Relaxed structures from a DFT study of a vacancy of Si next to interstitial H in HfSiO4 (I41/amd)

They can include metastable forms and reference structures, such as a clean host or a free molecule. Learned potentials proposed many of the starting structures, and made any amorphous part.

A periodic cell (HHf30O120Si29, charge -3), relaxed in HSE06:
180
Lattice="9.8859 3.2953 8.9375 3.2953 -9.8859 -8.9375 -3.2953 9.8859 -8.9375" pbc="T T T"
O -0.005 1.215 -15.981
O 1.208 -3.288 -14.489
O 1.207 0.01 -13.823
Hf 3.289 -0.012 -13.407
Si -0.001 3.303 -13.426
O 3.295 -2.072 -12.973
O 3.3 2.073 -12.988
O -0.001 2.092 -12.33
O -0.001 4.513 -12.33
Si 3.298 -3.293 -11.894
Si 3.294 3.289 -11.919
O 2.08 0.001 -11.506
O 4.506 -0.002 -11.505
O -2.084 6.584 -11.488
O 2.073 -3.277 -10.84
O 4.522 -3.278 -10.841
O 2.078 3.298 -10.846
O 4.504 3.286 -10.841
Si 3.292 -0.01 -10.424
Hf -0.001 3.296 -10.42
Hf 6.592 3.31 -10.429
H 3.3 -7.349 -10.138
O 6.596 -1.214 -10.014
O 0.001 1.211 -10.013
O 6.585 1.21 -10.017
O -0.002 5.378 -10.003
O 3.289 1.224 -9.372
O 3.298 5.378 -9.354
O 3.296 -7.852 -9.301
O 3.297 -1.198 -9.34
O 3.295 -5.309 -9.194
Hf 3.293 -9.859 -8.92
Hf 3.298 -3.419 -8.904
Si 6.591 -0.001 -8.941
Hf 3.287 3.292 -8.939
Si 0.003 6.596 -8.932
O 1.197 -3.279 -8.511
O 5.395 -3.284 -8.513
O 1.207 3.293 -8.524
O 5.373 3.283 -8.523
O 7.793 3.276 -8.522
O 1.209 -0.01 -7.87
O 5.383 0.005 -7.863
O 7.804 -0.002 -7.866
O -1.217 6.608 -7.87
O 1.223 6.608 -7.87
O 5.413 -6.604 -7.844
Hf 3.295 -6.513 -7.613
Hf 3.29 -0.019 -7.47
Hf 3.304 6.585 -7.451
Si 6.599 -3.294 -7.44
Si -0.001 3.294 -7.416
Si 6.585 3.289 -7.447
O 3.308 2.075 -7.063
O 3.314 4.506 -7.058
O 3.304 -2.056 -6.992
O 9.877 2.08 -7.016
O 3.301 -4.492 -6.917
O 6.59 -4.506 -6.365
O 6.594 -2.076 -6.37
O -0.004 2.044 -6.41
O 6.597 2.074 -6.374
O 6.584 4.503 -6.375
O 0.001 4.551 -6.42
O 0.002 8.662 -6.364
Hf 6.567 -6.594 -5.969
Hf -0.001 0.033 -5.954
Hf 6.589 -0.002 -5.957
Si 3.303 3.288 -5.98
Si 9.875 3.316 -5.963
Hf 6.613 6.588 -5.97
Si 3.306 -3.253 -5.912
Hf 0.004 6.551 -5.945
O 4.529 -6.591 -5.523
O 2.086 -0.006 -5.547
O 4.516 0.002 -5.543
O 8.672 0 -5.548
O 2.094 6.598 -5.55
O 4.515 6.593 -5.548
O 8.65 6.598 -5.522
O 8.654 -3.293 -4.925
O 2.086 3.299 -4.947
O 4.53 3.287 -4.928
O 8.666 3.307 -4.88
O 2.081 9.88 -4.884
O 2.084 -3.256 -4.845
O 4.52 -3.254 -4.839
Si 3.298 -0.005 -4.473
Si 9.886 0.008 -4.471
Hf 6.564 3.297 -4.456
Si 3.304 6.595 -4.471
Hf 6.62 -3.298 -4.447
Hf 0.001 3.283 -4.163
O 6.592 -5.382 -4.051
O 6.593 -1.209 -4.051
O -0.003 1.152 -4.071
O 6.601 1.209 -4.054
O 0.003 5.411 -4.057
O 6.586 5.38 -4.052
O 6.583 7.809 -4.046
O 9.866 -5.402 -3.396
O 3.296 -1.215 -3.391
O 9.882 -1.193 -3.394
O 3.313 1.194 -3.393
O 9.883 1.228 -3.405
O 3.306 5.393 -3.395
O 3.303 7.813 -3.402
Hf 3.302 -3.293 -2.964
Hf 10.011 -3.298 -3.005
Si 6.597 0.001 -2.975
Hf 3.172 3.291 -3.006
Hf 9.881 3.303 -2.986
Si 6.586 6.592 -2.98
Hf 3.291 9.882 -2.976
O 11.891 -3.361 -2.633
O 7.796 -3.295 -2.577
O 1.292 3.23 -2.633
O 5.39 3.287 -2.581
O 7.813 3.294 -2.557
O 5.373 9.883 -2.56
O 5.372 -3.296 -2.542
O 1.214 -0.023 -1.898
O 5.384 -0.009 -1.9
O 7.807 0.008 -1.899
O 5.379 6.595 -1.901
O 7.803 6.59 -1.907
Si 6.606 -3.295 -1.493
Hf 3.289 0.014 -1.493
Hf 9.906 -0.014 -1.487
Si 6.582 3.29 -1.5
Hf 3.281 6.57 -1.484
Si 6.586 9.887 -1.484
O 9.859 -4.527 -1.058
O 3.299 -2.082 -1.076
O 9.868 -2.069 -1.064
O 3.323 2.059 -1.056
O 9.881 2.082 -1.083
O 3.315 4.516 -1.064
O 6.6 -2.082 -0.412
O 6.587 2.079 -0.416
O 6.594 4.504 -0.423
O 6.589 8.669 -0.419
O 6.582 11.092 -0.406
Si 9.885 -3.295 -0.013
Hf 6.593 -0.002 -0.001
Si 3.297 3.291 -0.013
Si 9.881 3.289 -0.003
Hf 6.596 6.587 -0.003
O 2.092 -0.025 0.419
O 4.517 -0.017 0.422
O 8.662 0.008 0.427
O 4.517 6.593 0.421
O 8.676 6.587 0.413
O 8.664 -3.288 1.067
O 11.064 -3.303 1.093
O 4.519 3.295 1.065
O 8.662 3.279 1.062
Si 3.301 -0.017 1.494
Si 9.879 0.01 1.498
Hf 6.583 3.297 1.484
Hf 6.594 9.893 1.486
O 6.595 -1.213 1.906
O 6.583 1.21 1.904
O 6.577 5.377 1.881
O 6.576 7.808 1.878
O 9.882 -1.204 2.574
O 3.306 1.199 2.567
O 9.878 1.219 2.576
Si 6.589 -0.002 2.98
Si 6.584 6.595 2.96
O 5.369 3.286 3.386
O 7.792 3.282 3.385
O 7.802 6.599 3.992
O 7.8 0.001 4.055
Hf 9.889 0.003 4.472
Si 6.581 3.284 4.463
O 9.879 2.052 4.905
O 6.585 2.067 5.535
Si 9.883 3.273 5.971
O 8.666 3.272 7.039

A periodic cell (HHf30O120Si29, charge -3), relaxed in DD-r2SCAN (26.9% exact exchange):
180
Lattice="9.8282 3.2761 8.9057 3.2761 -9.8282 -8.9057 -3.2761 9.8282 -8.9057" pbc="T T T"
O -0.006 1.211 -15.922
O 1.201 -3.268 -14.433
O 1.2 0.011 -13.779
Hf 3.268 -0.013 -13.36
Si -0.002 3.282 -13.378
O 3.275 -2.059 -12.924
O 3.28 2.058 -12.938
O -0.003 2.077 -12.29
O -0.001 4.487 -12.29
Si 3.277 -3.276 -11.852
Si 3.274 3.269 -11.877
O 2.065 0 -11.461
O 4.48 -0.004 -11.459
O -2.07 6.545 -11.443
O 2.058 -3.257 -10.807
O 4.497 -3.258 -10.807
O 2.064 3.277 -10.811
O 4.477 3.264 -10.806
Si 3.271 -0.013 -10.388
Hf -0.002 3.275 -10.382
Hf 6.552 3.289 -10.392
H 3.275 -7.3 -10.106
O 6.558 -1.21 -9.975
O -0.001 1.205 -9.974
O 6.545 1.204 -9.977
O -0.002 5.344 -9.964
O 3.275 -7.807 -9.277
O 3.277 -1.197 -9.312
O 3.268 1.215 -9.342
O 3.278 5.343 -9.325
O 3.275 -5.279 -9.17
Hf 3.273 -9.801 -8.891
Hf 3.278 -3.397 -8.875
Si 6.551 -0.003 -8.909
Hf 3.267 3.271 -8.907
Si 0.003 6.557 -8.9
O 1.191 -3.259 -8.478
O 5.362 -3.264 -8.479
O 1.201 3.272 -8.49
O 5.338 3.262 -8.488
O 7.747 3.256 -8.488
O 5.38 -6.568 -7.819
O 1.203 -0.012 -7.846
O 5.348 0.004 -7.839
O 7.759 -0.002 -7.842
O -1.212 6.569 -7.846
O 1.216 6.569 -7.846
Hf 3.275 -6.478 -7.59
Si 6.56 -3.275 -7.414
Hf 3.27 -0.021 -7.442
Si -0.002 3.274 -7.39
Si 6.545 3.268 -7.42
Hf 3.284 6.545 -7.424
O 3.284 -2.046 -6.965
O 3.285 2.06 -7.032
O 9.818 2.067 -6.988
O 3.291 4.479 -7.028
O 3.281 -4.471 -6.892
O 6.555 -2.064 -6.351
O -0.005 2.03 -6.39
O 6.557 2.06 -6.355
O 0 4.524 -6.399
O 6.543 4.477 -6.356
O 6.552 -4.482 -6.347
O 0.001 8.609 -6.345
Si 3.279 3.267 -5.957
Hf 6.528 -6.557 -5.948
Si 3.287 -3.239 -5.893
Hf -0.002 0.03 -5.932
Hf 6.55 -0.003 -5.936
Si 9.816 3.298 -5.943
Hf 0.003 6.514 -5.923
Hf 6.573 6.548 -5.949
O 4.503 -6.555 -5.5
O 2.072 -0.009 -5.524
O 4.49 0 -5.52
O 8.618 -0.001 -5.524
O 2.079 6.559 -5.526
O 4.49 6.554 -5.525
O 8.597 6.557 -5.499
O 8.605 -3.275 -4.91
O 2.067 3.278 -4.93
O 4.501 3.266 -4.913
O 8.612 3.289 -4.867
O 2.066 9.821 -4.871
O 2.07 -3.241 -4.833
O 4.496 -3.239 -4.827
Si 3.278 -0.007 -4.457
Si 9.827 0.007 -4.455
Si 3.284 6.555 -4.455
Hf 6.581 -3.281 -4.432
Hf 6.524 3.277 -4.441
O -0.004 1.145 -4.055
Hf 0 3.263 -4.15
O 6.553 -5.351 -4.032
O 6.554 -1.205 -4.033
O 6.561 1.203 -4.036
O 6.546 5.345 -4.034
O 0.001 5.379 -4.042
O 6.543 7.764 -4.028
O 9.806 -5.37 -3.388
O 3.277 -1.212 -3.383
O 9.822 -1.189 -3.386
O 3.294 1.187 -3.385
O 9.823 1.222 -3.398
O 3.287 5.359 -3.386
O 3.283 7.768 -3.394
Hf 3.282 -3.276 -2.955
Hf 9.949 -3.28 -2.992
Si 6.557 -0.001 -2.964
Hf 3.155 3.271 -2.992
Hf 9.822 3.283 -2.975
Si 6.547 6.552 -2.969
Hf 3.271 9.823 -2.965
O 7.753 -3.278 -2.563
O 11.82 -3.343 -2.616
O 1.284 3.21 -2.617
O 5.353 3.266 -2.567
O 5.34 -3.278 -2.529
O 7.766 3.274 -2.545
O 5.34 9.824 -2.547
O 1.207 -0.025 -1.896
O 5.35 -0.011 -1.897
O 7.762 0.008 -1.896
O 5.345 6.556 -1.897
O 7.758 6.551 -1.904
Si 6.569 -3.277 -1.488
Hf 3.269 0.012 -1.488
Hf 9.847 -0.014 -1.482
Si 6.54 3.27 -1.495
Hf 3.262 6.531 -1.479
Si 6.547 9.829 -1.479
O 3.279 -2.069 -1.069
O 9.807 -2.057 -1.056
O 9.821 2.068 -1.076
O 3.297 4.49 -1.056
O 9.797 -4.503 -1.05
O 3.305 2.044 -1.049
O 6.561 -2.07 -0.415
O 6.547 2.065 -0.419
O 6.554 4.479 -0.426
O 6.55 8.616 -0.421
O 6.543 11.029 -0.409
Si 9.827 -3.277 -0.013
Hf 6.554 -0.003 -0.001
Si 3.276 3.27 -0.013
Si 9.822 3.268 -0.003
Hf 6.557 6.548 -0.002
O 2.077 -0.026 0.421
O 4.491 -0.019 0.424
O 8.609 0.008 0.43
O 8.623 6.548 0.416
O 4.492 6.554 0.424
O 8.61 -3.27 1.059
O 10.999 -3.287 1.087
O 4.493 3.276 1.058
O 8.609 3.258 1.055
Si 3.28 -0.018 1.488
Si 9.821 0.01 1.492
Hf 6.544 3.277 1.479
Hf 6.555 9.835 1.482
O 6.556 -1.209 1.903
O 6.544 1.203 1.901
O 6.54 5.344 1.879
O 6.539 7.763 1.877
O 9.824 -1.2 2.561
O 3.286 1.192 2.553
O 9.819 1.212 2.563
Si 6.55 -0.003 2.969
Si 6.55 6.556 2.951
O 5.335 3.266 3.378
O 7.746 3.261 3.377
O 7.756 0 4.037
O 7.761 6.56 3.977
Si 6.541 3.264 4.447
Hf 9.83 0.001 4.456
O 9.821 2.037 4.891
O 6.545 2.052 5.511
Si 9.824 3.254 5.949
O 8.613 3.251 7.009

A periodic cell (HHf30O120Si29, charge -3), relaxed in r2SCAN:
180
Lattice="9.8719 3.2906 8.956 3.2906 -9.8719 -8.956 -3.2906 9.8719 -8.956" pbc="T T T"
O -0.007 1.219 -16.015
O 1.209 -3.283 -14.517
O 1.207 0.012 -13.855
Si -0.002 3.297 -13.454
Hf 3.283 -0.013 -13.435
O 3.289 -2.066 -12.997
O 3.295 2.065 -13.013
O -0.002 2.085 -12.358
O -0.001 4.509 -12.358
Si 3.292 -3.29 -11.919
Si 3.289 3.283 -11.944
O 2.072 0 -11.528
O 4.502 -0.003 -11.526
O -2.077 6.574 -11.51
O 2.066 -3.274 -10.865
O 4.518 -3.275 -10.865
O 2.071 3.292 -10.87
O 4.5 3.279 -10.865
Hf 6.581 3.304 -10.45
Si 3.286 -0.012 -10.446
Hf -0.002 3.29 -10.441
H 3.294 -7.335 -10.168
O 6.586 -1.217 -10.033
O 0 1.213 -10.032
O 6.574 1.211 -10.035
O -0.003 5.366 -10.022
O 3.291 -1.204 -9.363
O 3.283 1.223 -9.393
O 3.292 5.365 -9.375
O 3.291 -7.842 -9.328
O 3.289 -5.307 -9.225
Si 6.58 -0.003 -8.959
Hf 3.281 3.285 -8.957
Si 0.002 6.586 -8.951
Hf 3.287 -9.844 -8.94
Hf 3.292 -3.415 -8.925
O 1.199 -3.275 -8.527
O 5.383 -3.28 -8.529
O 1.208 3.287 -8.539
O 5.359 3.277 -8.538
O 7.783 3.27 -8.538
O 5.401 -6.597 -7.862
O 1.21 -0.012 -7.889
O 5.37 0.004 -7.881
O 7.796 -0.002 -7.884
O -1.22 6.598 -7.889
O 1.223 6.598 -7.888
Hf 3.29 -6.506 -7.632
Si 6.589 -3.29 -7.456
Hf 3.285 -0.022 -7.485
Si 6.574 3.283 -7.462
Hf 3.298 6.574 -7.466
Si -0.002 3.289 -7.432
O 3.298 2.067 -7.073
O 3.304 4.501 -7.068
O 3.299 -2.053 -7.006
O 9.861 2.074 -7.029
O 3.296 -4.493 -6.935
O 6.58 -4.505 -6.381
O 6.584 -2.071 -6.385
O -0.005 2.038 -6.423
O 6.586 2.067 -6.389
O 0 4.546 -6.433
O 6.572 4.5 -6.391
O 0.001 8.645 -6.379
Hf 6.557 -6.586 -5.982
Hf -0.002 0.03 -5.966
Hf 6.579 -0.003 -5.97
Si 3.293 3.281 -5.99
Si 9.859 3.313 -5.977
Hf 0.003 6.542 -5.958
Hf 6.603 6.577 -5.982
Si 3.302 -3.254 -5.927
O 2.078 -0.008 -5.557
O 4.512 0 -5.552
O 8.655 -0.002 -5.557
O 2.086 6.588 -5.559
O 4.512 6.583 -5.558
O 4.525 -6.584 -5.533
O 8.633 6.587 -5.533
O 2.074 3.293 -4.954
O 2.077 -3.256 -4.86
O 4.518 -3.254 -4.854
O 8.64 -3.289 -4.936
O 4.523 3.28 -4.939
O 8.648 3.304 -4.893
O 2.073 9.865 -4.896
Hf 6.611 -3.295 -4.456
Si 3.293 -0.006 -4.482
Si 9.871 0.007 -4.48
Hf 6.552 3.291 -4.466
Si 3.298 6.584 -4.48
Hf 0 3.278 -4.173
O 6.582 -5.372 -4.057
O 6.583 -1.212 -4.058
O -0.004 1.153 -4.079
O 6.591 1.21 -4.06
O 0.001 5.399 -4.065
O 6.575 5.367 -4.058
O 6.572 7.801 -4.052
O 9.851 -5.391 -3.405
O 3.291 -1.219 -3.401
O 9.867 -1.196 -3.403
O 3.308 1.195 -3.402
O 9.868 1.229 -3.415
O 3.3 5.38 -3.404
O 3.297 7.805 -3.411
Hf 3.297 -3.291 -2.972
Hf 9.996 -3.294 -3.009
Si 6.586 -0.001 -2.981
Hf 3.167 3.285 -3.009
Hf 9.865 3.298 -2.993
Si 6.576 6.581 -2.986
Hf 3.285 9.867 -2.982
O 11.876 -3.356 -2.628
O 7.79 -3.292 -2.579
O 1.286 3.225 -2.628
O 5.375 3.281 -2.583
O 7.804 3.289 -2.56
O 5.361 9.867 -2.564
O 5.36 -3.293 -2.545
O 1.215 -0.023 -1.905
O 5.372 -0.011 -1.906
O 7.799 0.008 -1.905
O 5.366 6.585 -1.906
O 7.795 6.58 -1.913
Si 6.597 -3.292 -1.496
Hf 3.284 0.012 -1.496
Hf 9.89 -0.014 -1.49
Si 6.57 3.285 -1.503
Hf 3.276 6.56 -1.487
Si 6.576 9.872 -1.488
O 9.843 -4.525 -1.058
O 3.293 -2.077 -1.077
O 9.853 -2.064 -1.064
O 3.317 2.052 -1.057
O 9.866 2.074 -1.084
O 3.309 4.512 -1.065
O 6.59 -2.077 -0.415
O 6.577 2.072 -0.419
O 6.583 4.501 -0.426
O 6.579 8.652 -0.421
O 6.572 11.08 -0.41
Si 9.87 -3.291 -0.013
Hf 6.583 -0.003 -0.001
Si 3.291 3.285 -0.013
Si 9.866 3.283 -0.003
Hf 6.586 6.577 -0.002
O 2.084 -0.026 0.422
O 4.513 -0.019 0.425
O 8.645 0.007 0.43
O 4.514 6.582 0.425
O 8.659 6.577 0.417
O 8.647 -3.285 1.066
O 11.051 -3.3 1.093
O 4.516 3.29 1.065
O 8.645 3.273 1.062
Si 3.294 -0.018 1.497
Si 9.865 0.009 1.501
Hf 6.573 3.292 1.487
Hf 6.584 9.879 1.49
O 6.585 -1.217 1.912
O 6.573 1.211 1.91
O 6.571 5.365 1.889
O 6.569 7.8 1.886
O 9.867 -1.207 2.577
O 3.301 1.2 2.569
O 9.863 1.22 2.579
Si 6.579 -0.003 2.986
Si 6.579 6.585 2.969
O 5.357 3.281 3.395
O 7.783 3.276 3.394
O 7.798 6.589 4.003
O 7.792 0 4.061
Hf 9.874 0.001 4.481
Si 6.57 3.279 4.472
O 9.865 2.044 4.917
O 6.574 2.06 5.544
Si 9.868 3.268 5.983
O 8.649 3.267 7.05
